Relaxed structures from a DFT study of a Si vacancy near the interface of SiO2 on Si(110)

They can include metastable forms and reference structures, such as a clean host or a free molecule. Learned potentials proposed many of the starting structures, and made any amorphous part.

A periodic cell (H6O73Si151, charge -4), relaxed in r2SCAN:
230
Lattice="10.8886 0 0 0 11.5491 0 -0.1241 0.8352 31.0585" pbc="T T T"
Si 1.508 4.154 0.558
Si 1.509 0.387 0.663
Si 7.933 2.222 0.656
Si 2.858 6.098 0.719
Si 7.971 6.152 0.668
Si 1.447 7.962 0.722
Si 2.911 2.269 0.793
Si 2.732 9.935 0.754
Si 8.064 9.995 0.845
Si 6.628 0.284 0.858
Si 6.687 4.206 0.892
Si 6.694 8.103 0.897
Si 0.017 0.361 2.527
Si 9.495 2.26 2.479
Si 0.031 4.175 2.459
Si 9.522 6.107 2.486
Si -0.004 8.024 2.583
Si 4.072 6.096 2.733
Si 3.998 9.952 2.74
Si 9.534 9.976 2.659
Si 5.36 0.318 2.791
Si 4.059 2.275 2.814
Si 5.419 4.18 2.829
Si 5.386 8.052 2.809
Si 1.29 0.33 4.541
Si 8.17 2.231 4.486
Si 1.282 4.169 4.503
Si 8.172 6.079 4.493
Si 6.805 0.313 4.62
Si 2.632 2.25 4.635
Si 2.64 6.083 4.584
Si 1.29 8.009 4.566
Si 6.816 8.008 4.645
Si 2.623 9.937 4.616
Si 8.159 9.935 4.58
Si 6.831 4.159 4.668
Si 10.825 4.135 6.446
Si 5.39 0.268 6.515
Si 10.83 0.286 6.485
Si 4.027 2.207 6.528
Si 9.467 2.214 6.467
Si 5.406 4.119 6.548
Si 4.024 6.043 6.497
Si 9.465 6.063 6.475
Si 5.392 7.962 6.526
Si 10.83 7.976 6.502
Si 4.019 9.9 6.522
Si 9.476 9.913 6.521
Si 1.304 0.261 8.421
Si 6.733 0.259 8.443
Si 2.66 2.179 8.432
Si 8.09 2.179 8.404
Si 1.298 4.107 8.381
Si 2.663 6.019 8.411
Si 8.086 6.031 8.406
Si 1.307 7.949 8.431
Si 2.658 9.875 8.446
Si 8.089 9.878 8.423
Si 6.735 4.109 8.492
Si 6.729 7.959 8.461
Si 9.443 2.171 10.345
Si 10.807 4.093 10.297
Si 4.015 6.014 10.342
Si 9.441 6.017 10.345
Si 10.816 7.933 10.346
Si 9.462 9.862 10.335
Si 10.811 11.793 10.338
Si 4.009 2.176 10.356
Si 5.385 4.09 10.44
Si 5.372 7.945 10.387
Si 3.998 9.87 10.391
Si 5.369 11.793 10.357
Si 1.268 4.098 12.226
Si 2.648 6.016 12.244
Si 2.633 2.166 12.251
Si 8.091 2.176 12.291
Si 8.09 5.99 12.294
Si 1.269 7.923 12.292
Si 6.751 7.94 12.311
Si 2.625 9.863 12.321
Si 8.119 9.855 12.261
Si 1.264 11.799 12.282
Si 6.757 11.779 12.26
Si 6.702 4.085 12.425
Si 4.061 2.183 14.108
Si 10.792 4.084 14.149
Si 4.065 5.999 14.119
Si 5.383 7.943 14.237
Si 10.793 7.89 14.231
Si 4.028 9.873 14.237
Si 9.492 9.85 14.187
Si 5.395 11.802 14.171
Si 10.793 11.822 14.224
Si 9.393 2.193 14.267
Si 9.361 5.976 14.283
Si 5.425 4.081 14.456
Si 1.49 4.068 15.887
Si 2.73 6.035 16.018
Si 2.802 2.127 16.058
Si 1.312 7.935 16.136
Si 8.075 9.862 16.052
Si 1.329 11.829 16.118
Si 6.824 11.815 16.054
Si 8.017 2.316 16.213
Si 7.86 5.876 16.175
Si 6.705 7.96 16.213
Si 2.66 9.873 16.181
Si 6.207 4.096 16.958
Si 4.527 2.352 17.662
Si 4.371 5.734 17.669
Si 0.216 4.191 17.765
Si 9.537 5.948 17.803
Si 9.426 9.962 17.947
Si 5.462 11.771 17.944
Si 9.672 2.322 17.953
Si 10.699 7.976 17.962
Si -0.04 11.824 18.037
Si 5.226 7.877 18.109
Si 3.987 9.954 18.165
O 6.746 4.123 18.653
H 3.906 2.709 18.974
O 3.661 5.254 19.114
O 1.123 4.39 19.162
O 8.895 5.526 19.294
O 6.424 11.691 19.314
O 8.9 2.771 19.369
O 8.544 10.049 19.366
O 0.855 11.61 19.427
Si 8.057 4.154 19.57
O 6.019 7.609 19.581
O 3.138 10.286 19.582
Si 2.279 5.217 19.928
Si 0.589 7.808 20.139
Si 7.415 10.813 20.216
O 1.808 6.729 20.275
Si 1.757 10.646 20.349
O 1.045 9.252 20.762
H 10.374 7.376 21.018
Si 6.06 8.163 21.075
O 6.639 9.672 21.079
O 7.857 4.212 21.187
O 8.065 11.834 21.308
O 2.522 4.494 21.369
O 4.593 8.238 21.789
O 1.891 11.414 21.78
O 6.911 7.19 22.089
O 4.937 3.928 22.329
O 3.054 2.081 22.352
Si 3.335 3.673 22.454
Si 8.554 4.561 22.584
Si 7.668 0.771 22.786
O 6.587 1.962 22.818
O 9.099 6.092 22.75
Si 2.027 0.981 22.928
O 9.793 3.606 22.991
Si 8.058 7.239 23.238
O 0.65 1.708 23.391
Si 6.042 3.368 23.375
Si 4.438 8.348 23.387
O 8.412 8.834 23.394
O 8.997 1.174 23.603
O 7.313 4.337 23.627
O 6.962 11.111 23.565
O 3.248 9.352 23.774
Si 10.122 2.292 23.881
H 0.412 9.608 23.93
O 2.9 4.065 23.985
O 4.056 6.888 23.996
O 5.824 8.865 24.064
Si 7.23 9.664 24.179
O 2.606 11.809 24.268
O 5.275 3.237 24.809
O 7.8 6.863 24.817
O 0.82 9.871 24.759
Si 2.388 10.284 24.777
Si 3.831 3.8 25.294
O 10.062 2.647 25.475
Si 3.55 6.708 25.526
O 1.951 6.959 25.626
O 7.643 9.891 25.729
O 10.239 7.221 25.933
O 9.035 4.947 26.137
O 3.953 5.232 26.054
Si 8.768 6.538 26.08
H 6.728 12.225 26.241
O 3.176 2.703 26.263
O 2.88 10.086 26.309
O 4.301 7.843 26.385
Si 9.444 3.497 26.714
Si 0.764 7.107 26.714
Si 6.815 10.858 26.753
O 5.349 10.239 26.91
Si 4.072 9.293 27.072
O 8.129 2.846 27.413
O 8.074 7.111 27.418
O 1.352 1.356 27.609
Si 2.627 2.335 27.73
O 0.821 5.835 27.69
O 1.03 8.365 27.679
O 10.492 3.621 27.945
O 7.501 10.859 28.212
O 9.861 12.056 28.37
O 2.172 3.707 28.463
O 9.709 9.454 28.526
O 3.749 1.565 28.605
Si 0.777 4.52 28.606
O 3.871 8.962 28.639
O 7.379 5.011 28.686
Si 7.456 3.413 28.788
Si 7.395 6.61 28.799
Si 0.535 12.169 28.794
O 5.932 2.9 28.854
O 5.881 7.187 28.876
Si 0.387 9.222 28.878
O 1.125 10.664 28.928
Si 8.939 10.827 28.912
Si 4.799 2.13 29.709
Si 4.752 8.052 29.669
O 8.313 2.992 30.101
O 8.282 7.046 30.09
O 0.664 1.379 30.211
O 0.543 4.893 30.157
O 0.516 8.551 30.331
O 3.738 7.063 30.443
O 8.834 10.928 30.506
O 5.515 0.963 30.56
O 3.989 3.12 30.69
O 5.521 9.052 30.664
H 3.54 10.783 30.659
H 5.599 5.1 30.818

A periodic cell (H6O73Si151, charge -4), relaxed in r2SCAN:
230
Lattice="10.8886 0 0 0 11.5491 0 -0.1241 0.8352 31.0585" pbc="T T T"
Si 1.499 0.327 0.642
Si 1.515 4.107 0.556
Si 7.972 6.087 0.63
Si 7.939 2.173 0.658
Si 2.87 6.051 0.709
Si 1.445 7.903 0.705
Si 2.901 2.211 0.8
Si 2.722 9.878 0.753
Si 8.065 9.942 0.834
Si 6.633 0.233 0.865
Si 6.677 4.144 0.874
Si 6.697 8.041 0.873
Si 0.004 0.317 2.51
Si 9.488 2.214 2.461
Si 0.02 4.127 2.451
Si 9.51 6.055 2.456
Si -0.009 7.971 2.565
Si 9.532 9.922 2.639
Si 4.066 6.052 2.726
Si 3.99 9.898 2.736
Si 5.349 0.274 2.793
Si 4.047 2.228 2.816
Si 5.405 4.132 2.809
Si 5.385 8.009 2.793
Si 1.271 0.317 4.541
Si 8.197 2.218 4.511
Si 1.266 4.147 4.524
Si 8.178 6.053 4.495
Si 6.821 0.301 4.609
Si 2.624 2.233 4.648
Si 6.833 4.131 4.639
Si 2.636 6.063 4.589
Si 1.28 7.985 4.554
Si 6.82 7.986 4.629
Si 2.615 9.923 4.616
Si 8.173 9.917 4.577
Si 5.423 0.308 6.523
Si 10.832 0.319 6.509
Si 4.04 2.23 6.53
Si 9.463 2.241 6.517
Si 10.843 4.149 6.486
Si 5.423 4.15 6.527
Si 4.036 6.067 6.501
Si 9.472 6.068 6.469
Si 5.408 7.995 6.53
Si 10.836 7.99 6.507
Si 4.038 9.938 6.516
Si 9.487 9.931 6.533
Si 1.31 0.315 8.445
Si 1.304 4.147 8.427
Si 2.677 6.072 8.432
Si 8.112 6.082 8.405
Si 1.328 8.008 8.429
Si 6.756 0.318 8.464
Si 2.682 2.23 8.45
Si 8.138 2.231 8.49
Si 6.761 4.149 8.456
Si 6.75 8.01 8.47
Si 2.682 9.941 8.455
Si 8.112 9.936 8.454
Si 9.489 6.08 10.328
Si 5.405 0.318 10.394
Si 10.836 0.331 10.385
Si 4.023 2.235 10.384
Si 10.826 4.133 10.368
Si 5.401 4.155 10.378
Si 4.023 6.073 10.369
Si -0.037 8.01 10.35
Si 5.381 8.014 10.402
Si 9.496 9.939 10.358
Si 4.018 9.952 10.402
Si 9.43 2.225 10.489
Si 6.795 0.336 12.297
Si 2.636 2.231 12.295
Si 1.231 4.131 12.341
Si 6.789 4.134 12.273
Si 2.633 6.057 12.282
Si 8.139 6.077 12.257
Si 1.322 8.018 12.282
Si 6.799 8.025 12.295
Si 2.631 9.975 12.329
Si 8.153 9.954 12.29
Si 1.216 0.348 12.379
Si 8.174 2.241 12.555
Si 4.101 2.205 14.136
Si 4.099 6.098 14.131
Si 5.434 4.153 14.185
Si 9.523 6.096 14.163
Si -0.035 8.03 14.205
Si 5.416 8.03 14.208
Si 4.048 9.945 14.224
Si 9.509 9.964 14.229
Si 5.449 11.839 14.22
Si 10.694 0.466 14.328
Si 10.718 4.047 14.272
Si 9.082 2.319 15.028
Si 7.021 3.95 15.899
Si 1.511 4.157 15.925
Si 6.966 0.509 16.004
Si 2.753 6.101 16.026
Si 8.033 6.058 15.971
Si 2.785 2.189 16.061
Si 1.335 7.998 16.141
Si 8.018 9.975 16.054
Si 1.36 11.854 16.097
Si 6.716 8.021 16.187
Si 2.704 9.919 16.17
Si 9.745 2.368 17.54
Si 9.529 5.946 17.739
Si 5.604 4.071 17.826
Si 0.241 4.221 17.806
Si 4.204 2.192 17.945
Si 4.123 5.934 17.907
Si 10.679 7.991 17.943
Si 9.43 10.003 17.899
Si 5.553 11.806 17.889
Si -0.025 11.869 17.981
Si 5.276 7.947 18.11
Si 4.031 10.014 18.134
O 8.544 2.772 18.655
O 8.687 5.497 19.116
H 3.361 2.264 19.183
O 6.432 4.13 19.295
O 0.985 4.374 19.304
O 3.25 5.772 19.316
O 6.454 11.682 19.298
O 8.604 10.084 19.355
O 0.81 11.67 19.422
Si 8.032 4.062 19.497
O 6.115 7.662 19.548
O 3.118 10.337 19.518
Si 1.961 5.331 20.16
Si 0.318 7.933 20.2
Si 7.462 10.828 20.2
Si 1.742 10.691 20.301
O 1.186 6.642 20.706
O 1.03 9.301 20.731
H 9.913 7.876 20.915
O 8.448 3.875 21.064
Si 6.133 8.172 21.057
O 6.707 9.683 21.087
O 8.101 11.867 21.283
O 2.438 4.527 21.486
O 1.924 11.422 21.746
O 4.657 8.212 21.761
O 6.974 7.163 22.04
O 4.914 3.921 22.293
O 3.039 2.089 22.357
Si 3.317 3.674 22.491
Si 8.757 4.487 22.511
O 9.181 6.06 22.619
Si 7.683 0.774 22.764
O 6.537 1.908 22.782
Si 2.057 0.949 22.926
O 9.969 3.671 23.197
Si 8.134 7.172 23.176
Si 6.067 3.362 23.288
O 0.671 1.614 23.446
O 7.372 4.31 23.363
Si 4.494 8.304 23.361
O 8.474 8.766 23.391
O 8.981 1.263 23.575
O 7.062 11.073 23.551
O 3.294 9.295 23.752
H 0.474 9.564 23.87
Si 10.182 2.261 23.956
O 2.949 4.028 24.045
O 4.117 6.842 23.975
O 5.88 8.832 24.029
Si 7.294 9.615 24.155
O 2.684 11.761 24.236
O 7.873 6.736 24.74
O 0.863 9.847 24.7
Si 2.436 10.24 24.744
O 5.386 3.301 24.773
Si 3.931 3.782 25.316
Si 3.602 6.675 25.507
O 10.109 2.511 25.564
O 2 6.915 25.602
O 7.673 9.83 25.716
O 10.273 7.118 25.899
Si 8.801 6.434 26.039
O 9.057 4.841 26.126
O 4.021 5.216 26.074
H 6.77 12.174 26.194
O 3.327 2.651 26.286
O 4.349 7.824 26.349
O 2.903 10.044 26.284
Si 0.799 7.031 26.681
Si 6.846 10.814 26.726
Si 9.462 3.407 26.752
O 5.371 10.217 26.898
Si 4.099 9.262 27.05
O 8.13 2.768 27.426
O 8.08 7.019 27.362
O 1.391 1.302 27.555
O 0.869 5.749 27.642
O 1.032 8.293 27.648
Si 2.676 2.268 27.71
O 10.497 3.564 27.988
O 7.529 10.827 28.186
O 2.202 3.638 28.434
O 9.895 12.006 28.352
O 9.725 9.408 28.513
O 3.746 1.47 28.625
Si 0.814 4.459 28.592
O 3.881 8.913 28.612
O 7.352 4.945 28.653
Si 0.577 12.112 28.747
O 5.909 2.837 28.846
Si 7.435 3.349 28.781
Si 7.391 6.543 28.752
O 5.883 7.139 28.834
Si 0.406 9.165 28.845
O 1.156 10.603 28.876
Si 8.961 10.786 28.897
Si 4.758 7.998 29.641
Si 4.796 2.054 29.717
O 8.273 6.975 30.048
O 8.287 2.932 30.094
O 0.597 4.863 30.133
O 0.718 1.323 30.163
O 0.542 8.497 30.299
O 3.746 7.013 30.426
O 8.831 10.882 30.49
O 5.529 0.898 30.564
O 5.532 8.997 30.637
O 3.979 3.039 30.699
H 3.531 10.719 30.658
H 5.606 5.031 30.785

A periodic cell (H6O73Si151, charge -4), relaxed in r2SCAN:
230
Lattice="10.8886 0 0 0 11.5491 0 -0.1241 0.8352 31.0585" pbc="T T T"
Si 1.497 0.329 0.642
Si 1.515 4.109 0.556
Si 7.971 6.09 0.632
Si 7.939 2.177 0.654
Si 2.87 6.053 0.708
Si 1.444 7.904 0.713
Si 2.899 2.212 0.797
Si 2.72 9.88 0.754
Si 8.065 9.945 0.835
Si 6.634 0.237 0.863
Si 6.676 4.147 0.874
Si 6.697 8.044 0.874
Si 0.002 0.319 2.51
Si 9.485 2.216 2.46
Si 0.018 4.128 2.45
Si 9.508 6.057 2.458
Si -0.011 7.972 2.571
Si 9.53 9.924 2.641
Si 4.065 6.055 2.726
Si 3.989 9.9 2.737
Si 5.348 0.278 2.79
Si 4.045 2.23 2.814
Si 5.404 4.134 2.809
Si 5.383 8.011 2.794
Si 1.268 0.319 4.541
Si 8.195 2.22 4.51
Si 1.263 4.149 4.524
Si 8.174 6.053 4.496
Si 6.818 0.303 4.607
Si 2.622 2.235 4.646
Si 6.83 4.132 4.639
Si 2.634 6.064 4.589
Si 1.278 7.987 4.558
Si 6.818 7.987 4.63
Si 2.613 9.925 4.616
Si 8.17 9.919 4.576
Si 5.42 0.308 6.521
Si 10.828 0.319 6.508
Si 4.036 2.231 6.529
Si 9.459 2.242 6.517
Si 5.419 4.15 6.527
Si 10.84 4.15 6.486
Si 4.032 6.067 6.501
Si 9.468 6.069 6.47
Si 5.404 7.995 6.53
Si 10.832 7.991 6.508
Si 4.034 9.939 6.516
Si 9.483 9.932 6.533
Si 1.305 0.315 8.445
Si 2.677 2.23 8.449
Si 1.299 4.147 8.427
Si 2.672 6.071 8.432
Si 8.107 6.082 8.405
Si 1.324 8.008 8.43
Si 6.752 0.318 8.463
Si 8.134 2.23 8.491
Si 6.757 4.148 8.456
Si 6.745 8.01 8.47
Si 2.677 9.941 8.455
Si 8.107 9.936 8.454
Si 9.484 6.079 10.328
Si 5.399 0.318 10.391
Si 10.83 0.33 10.385
Si 4.017 2.234 10.384
Si 10.821 4.131 10.368
Si 5.395 4.154 10.377
Si 4.018 6.072 10.368
Si 5.376 8.013 10.402
Si 10.846 8.009 10.351
Si 9.49 9.938 10.358
Si 4.013 9.951 10.401
Si 9.425 2.224 10.491
Si 6.789 0.334 12.293
Si 2.63 2.23 12.294
Si 1.224 4.13 12.343
Si 6.782 4.133 12.273
Si 2.628 6.055 12.281
Si 8.133 6.075 12.257
Si 1.318 8.017 12.282
Si 6.793 8.024 12.295
Si 2.625 9.975 12.329
Si 8.148 9.952 12.289
Si 1.209 0.348 12.379
Si 8.166 2.24 12.556
Si 4.094 2.204 14.135
Si 4.092 6.098 14.132
Si 5.426 4.153 14.184
Si 9.519 6.092 14.162
Si -0.039 8.026 14.204
Si 5.411 8.029 14.209
Si 4.043 9.944 14.222
Si 9.505 9.959 14.227
Si 5.444 11.839 14.216
Si 10.685 0.464 14.328
Si 10.707 4.039 14.272
Si 9.061 2.309 15.037
Si 7.014 3.954 15.898
Si 1.503 4.155 15.922
Si 6.975 0.511 15.988
Si 2.745 6.1 16.027
Si 8.028 6.06 15.97
Si 2.778 2.188 16.059
Si 1.328 7.996 16.142
Si 8.017 9.972 16.054
Si 1.353 11.853 16.094
Si 6.71 8.021 16.188
Si 2.697 9.918 16.167
Si 9.738 2.366 17.542
Si 9.522 5.944 17.739
Si 5.597 4.074 17.826
Si 0.233 4.22 17.804
Si 4.202 2.191 17.94
Si 4.115 5.935 17.908
Si 10.672 7.988 17.947
Si 9.426 10.002 17.904
Si 5.561 11.813 17.874
Si -0.028 11.868 17.982
Si 5.268 7.95 18.111
Si 4.036 10.023 18.121
O 8.537 2.77 18.658
O 8.679 5.495 19.115
H 3.364 2.254 19.182
O 6.425 4.129 19.294
O 0.978 4.371 19.301
O 3.242 5.771 19.317
O 6.451 11.683 19.288
O 8.596 10.084 19.358
O 0.814 11.673 19.417
Si 8.024 4.061 19.497
O 3.14 10.371 19.507
O 6.095 7.666 19.555
Si 1.952 5.327 20.159
Si 0.326 7.939 20.201
Si 7.453 10.831 20.199
Si 1.759 10.701 20.292
O 1.176 6.636 20.708
O 1.072 9.297 20.699
H 9.927 7.906 20.93
O 8.438 3.876 21.066
Si 6.111 8.181 21.062
O 6.695 9.689 21.088
O 8.086 11.876 21.281
O 2.426 4.519 21.485
O 1.942 11.434 21.733
O 4.634 8.232 21.764
O 6.942 7.168 22.052
O 4.904 3.933 22.296
O 3.043 2.089 22.376
Si 3.308 3.676 22.494
Si 8.748 4.494 22.511
O 9.162 6.07 22.612
Si 7.673 0.786 22.762
O 6.523 1.917 22.782
Si 2.049 0.947 22.926
O 9.964 3.687 23.199
Si 8.112 7.176 23.177
Si 6.057 3.372 23.289
O 0.664 1.627 23.431
O 7.363 4.317 23.365
Si 4.469 8.314 23.365
O 8.448 8.768 23.395
O 8.969 1.283 23.568
O 7.054 11.087 23.553
O 3.245 9.272 23.768
Si 10.178 2.27 23.948
O 2.937 4.041 24.046
O 4.112 6.845 23.978
O 5.851 8.858 24.031
Si 7.274 9.626 24.154
O 2.667 11.765 24.246
H 0.461 9.128 24.393
O 0.812 9.988 24.63
O 7.872 6.737 24.746
Si 2.406 10.248 24.747
O 5.376 3.316 24.775
Si 3.918 3.79 25.317
Si 3.599 6.685 25.51
O 10.11 2.518 25.559
O 1.994 6.948 25.606
O 7.657 9.834 25.716
O 10.28 7.139 25.895
Si 8.806 6.442 26.04
O 9.08 4.854 26.133
O 3.997 5.223 26.081
H 6.766 12.183 26.198
O 3.319 2.654 26.285
O 2.893 10.033 26.284
O 4.354 7.827 26.353
Si 0.8 7.022 26.698
Si 6.838 10.822 26.728
Si 9.465 3.409 26.75
O 5.36 10.232 26.903
Si 4.096 9.266 27.051
O 8.127 2.779 27.417
O 8.092 7.027 27.367
O 1.392 1.294 27.555
O 0.871 5.726 27.628
Si 2.676 2.261 27.71
O 1.024 8.278 27.671
O 10.496 3.552 27.992
O 7.524 10.831 28.186
O 9.893 12.006 28.35
O 2.201 3.626 28.443
O 9.718 9.409 28.513
O 3.751 1.466 28.62
Si 0.813 4.445 28.596
O 7.348 4.952 28.647
O 3.879 8.915 28.612
Si 0.574 12.109 28.747
O 5.907 2.842 28.843
Si 7.432 3.356 28.776
Si 7.394 6.55 28.753
O 5.887 7.149 28.833
Si 0.396 9.164 28.86
O 1.15 10.599 28.88
Si 8.955 10.789 28.897
Si 4.759 8.003 29.642
Si 4.797 2.054 29.713
O 8.275 6.977 30.05
O 8.285 2.94 30.089
O 0.596 4.867 30.131
O 0.715 1.322 30.162
O 0.526 8.501 30.314
O 3.747 7.016 30.425
O 8.829 10.885 30.489
O 5.533 0.899 30.559
O 5.53 9.002 30.638
O 3.978 3.036 30.696
H 3.528 10.72 30.659
H 5.606 5.035 30.785

A periodic cell (H6O73Si151, charge -3, net moment 1 μB), relaxed in r2SCAN:
230
Lattice="10.8886 0 0 0 11.5491 0 -0.1241 0.8352 31.0585" pbc="T T T"
Si 1.504 0.328 0.642
Si 1.521 4.104 0.555
Si 7.967 6.095 0.632
Si 7.926 2.174 0.67
Si 2.867 6.054 0.704
Si 1.442 7.906 0.698
Si 2.724 9.878 0.747
Si 2.906 2.21 0.798
Si 8.067 9.943 0.827
Si 6.627 0.227 0.87
Si 6.671 4.152 0.87
Si 6.693 8.048 0.87
Si 0.006 0.317 2.517
Si 9.488 2.216 2.48
Si 0.023 4.131 2.458
Si 9.508 6.059 2.462
Si -0.009 7.974 2.568
Si 9.53 9.925 2.642
Si 4.061 6.056 2.727
Si 3.986 9.901 2.735
Si 5.345 0.272 2.799
Si 4.045 2.228 2.819
Si 5.402 4.136 2.809
Si 5.382 8.01 2.791
Si 1.274 0.311 4.542
Si 8.179 2.219 4.514
Si 1.27 4.15 4.516
Si 8.172 6.062 4.485
Si 6.81 0.298 4.616
Si 2.622 2.231 4.647
Si 6.826 4.142 4.635
Si 2.637 6.066 4.59
Si 1.281 7.987 4.556
Si 6.813 7.992 4.63
Si 2.617 9.922 4.618
Si 8.166 9.921 4.58
Si 5.414 0.308 6.524
Si 10.83 0.312 6.504
Si 4.035 2.233 6.53
Si 9.465 2.235 6.514
Si 5.417 4.151 6.523
Si 10.832 4.153 6.476
Si 4.033 6.07 6.502
Si 9.468 6.078 6.464
Si 5.404 7.999 6.529
Si 10.834 7.996 6.502
Si 4.032 9.937 6.518
Si 9.479 9.93 6.53
Si 1.306 0.318 8.44
Si 2.675 2.233 8.447
Si 1.301 4.15 8.417
Si 2.671 6.073 8.429
Si 8.101 6.085 8.399
Si 1.324 8.009 8.422
Si 8.103 9.935 8.449
Si 6.748 0.318 8.462
Si 8.123 2.234 8.488
Si 6.751 4.153 8.451
Si 6.736 8.013 8.47
Si 2.676 9.941 8.454
Si 9.484 6.084 10.315
Si 10.846 8.011 10.344
Si 5.395 0.322 10.387
Si 10.827 0.332 10.379
Si 4.014 2.237 10.379
Si 10.821 4.139 10.355
Si 5.389 4.159 10.367
Si 4.013 6.075 10.367
Si 5.369 8.019 10.404
Si 9.49 9.94 10.353
Si 4.008 9.96 10.404
Si 9.431 2.232 10.487
Si 8.136 6.08 12.244
Si 6.785 0.334 12.287
Si 2.629 2.234 12.29
Si 1.223 4.132 12.33
Si 6.78 4.142 12.257
Si 2.63 6.058 12.282
Si 1.322 8.022 12.274
Si 6.796 8.028 12.29
Si 2.622 9.983 12.332
Si 8.149 9.956 12.284
Si 1.2 0.358 12.374
Si 8.153 2.245 12.548
Si 4.096 2.204 14.13
Si 4.101 6.1 14.127
Si 9.528 6.106 14.148
Si 5.43 4.151 14.168
Si -0.028 8.036 14.196
Si 5.417 8.03 14.203
Si 4.047 9.943 14.219
Si 9.506 9.963 14.223
Si 5.445 11.837 14.209
Si 10.677 0.471 14.341
Si 10.712 4.053 14.275
Si 9.069 2.331 15.049
Si 7.043 3.957 15.862
Si 1.518 4.159 15.917
Si 6.976 0.495 15.981
Si 2.758 6.103 16.021
Si 8.046 6.067 15.957
Si 2.789 2.189 16.057
Si 1.338 7.999 16.134
Si 8.025 9.961 16.051
Si 1.363 11.854 16.095
Si 6.711 8.017 16.185
Si 2.708 9.918 16.167
Si 9.759 2.369 17.539
Si 9.537 5.949 17.732
Si 5.632 4.054 17.803
Si 0.251 4.228 17.799
Si 4.22 2.187 17.932
Si 4.145 5.92 17.889
Si 10.687 7.991 17.938
Si 9.435 9.999 17.901
Si 5.573 11.806 17.879
Si -0.019 11.865 17.979
Si 5.278 7.943 18.116
Si 4.041 10.017 18.128
O 8.553 2.778 18.641
O 8.691 5.5 19.102
H 3.39 2.271 19.177
O 6.444 4.125 19.274
O 0.997 4.373 19.291
O 3.293 5.709 19.3
O 6.474 11.682 19.282
O 8.612 10.078 19.355
O 0.823 11.677 19.412
Si 8.042 4.064 19.492
O 6.113 7.659 19.549
O 3.139 10.363 19.507
Si 1.99 5.314 20.148
Si 0.35 7.929 20.19
Si 7.47 10.826 20.2
Si 1.759 10.701 20.295
O 1.243 6.648 20.67
O 1.056 9.304 20.705
H 9.954 7.857 20.918
O 8.456 3.881 21.057
Si 6.134 8.171 21.06
O 6.705 9.684 21.078
O 8.106 11.866 21.281
O 2.441 4.513 21.482
O 1.928 11.426 21.741
O 4.658 8.211 21.761
O 6.979 7.165 22.04
O 4.918 3.92 22.29
O 3.049 2.083 22.364
Si 3.322 3.669 22.494
Si 8.76 4.488 22.511
O 9.184 6.061 22.618
Si 7.687 0.772 22.764
O 6.544 1.909 22.776
Si 2.06 0.947 22.929
O 9.969 3.669 23.196
Si 8.137 7.172 23.18
Si 6.071 3.361 23.286
O 0.673 1.616 23.443
O 7.373 4.312 23.357
Si 4.494 8.303 23.363
O 8.475 8.766 23.396
O 7.062 11.072 23.546
O 8.986 1.258 23.575
O 3.294 9.293 23.753
H 0.462 9.559 23.884
Si 10.184 2.259 23.955
O 2.954 4.03 24.045
O 4.117 6.84 23.976
O 5.881 8.831 24.029
Si 7.294 9.616 24.157
O 2.676 11.753 24.239
O 7.879 6.734 24.745
O 0.862 9.832 24.713
Si 2.432 10.232 24.747
O 5.39 3.297 24.771
Si 3.937 3.783 25.316
Si 3.61 6.674 25.511
O 10.111 2.509 25.565
O 2.008 6.914 25.617
O 7.668 9.835 25.719
O 10.279 7.11 25.908
Si 8.806 6.43 26.042
O 9.054 4.836 26.134
O 4.031 5.215 26.076
H 6.759 12.18 26.192
O 3.328 2.658 26.292
O 2.904 10.037 26.287
O 4.362 7.822 26.35
Si 0.805 7.032 26.691
Si 6.842 10.821 26.727
Si 9.469 3.404 26.755
O 5.37 10.22 26.912
Si 4.102 9.259 27.05
O 8.146 2.764 27.447
O 8.087 7.015 27.369
O 1.4 1.305 27.57
Si 2.683 2.275 27.717
O 0.878 5.759 27.667
O 1.03 8.298 27.656
O 10.508 3.565 27.989
O 7.527 10.843 28.188
O 9.898 12.014 28.353
O 2.208 3.639 28.454
O 9.718 9.415 28.516
O 3.759 1.48 28.629
Si 0.818 4.459 28.6
O 3.881 8.902 28.612
O 7.381 4.944 28.687
Si 7.459 3.347 28.802
Si 7.405 6.544 28.76
O 5.893 7.129 28.849
Si 0.399 9.169 28.848
Si 0.577 12.116 28.753
O 5.934 2.837 28.875
O 1.152 10.606 28.894
Si 8.959 10.796 28.893
Si 4.762 7.994 29.639
Si 4.806 2.056 29.723
O 8.31 2.932 30.123
O 0.586 4.852 30.147
O 8.283 6.988 30.06
O 0.707 1.324 30.176
O 0.525 8.501 30.307
O 3.752 7.012 30.435
O 8.834 10.895 30.49
O 5.524 0.891 30.575
O 5.53 8.999 30.635
O 3.993 3.04 30.711
H 3.539 10.715 30.659
H 5.594 5.036 30.788
